Relaxed structures: P6/mmm YSi2(10-10) on P63/mmc Co(10-10)

3 cells of YSi2(10-10) on 5 of Co(10-10), with [0001] along [0001]; the film is strained by +1.1% and +0.7% in the plane and −0.8% along its normal. The learned potential PET-MAD placed the film on the substrate, for up to three pairs of terminations. DFT then relaxed up to 6 Å on each side of the interface, with the rest of the substrate held and the rest of the film rigid, and the same atoms of each slab alone.

The strained slab of P6/mmm YSi2(10-10) alone (24 Si and 12 Y atoms), relaxed in r2SCAN+rVV10:
36
Lattice="0 4.0027 0 -12.3313 0 0 0 0 25.92" pbc="T T F"
Si -11.085 3.007 6.687
Si -6.975 3.007 6.687
Si -2.864 3.007 6.687
Y -9.029 1.006 7.779
Y -4.919 1.006 7.779
Y -0.808 1.006 7.779
Si -11.084 3.008 8.943
Si -6.973 3.008 8.943
Si -2.863 3.008 8.943
Si -9.029 3.006 10.076
Si -4.918 3.006 10.076
Si -0.808 3.006 10.076
Y -11.085 1.006 11.283
Y -6.975 1.006 11.283
Y -2.865 1.006 11.283
Si -9.029 3.01 12.388
Si -4.918 3.01 12.388
Si -0.808 3.01 12.388
Si -11.085 3.004 13.536
Si -6.975 3.004 13.536
Si -2.865 3.004 13.536
Y -9.033 1.006 14.652
Y -4.922 1.006 14.652
Y -0.812 1.006 14.652
Si -11.087 3.007 15.85
Si -6.977 3.007 15.85
Si -2.866 3.007 15.85
Si -9.029 3.011 17.028
Si -4.918 3.011 17.028
Si -0.808 3.011 17.028
Y -11.088 1.005 18.227
Y -6.978 1.005 18.227
Y -2.867 1.005 18.227
Si -9.037 3.004 19.302
Si -4.926 3.004 19.302
Si -0.816 3.004 19.302
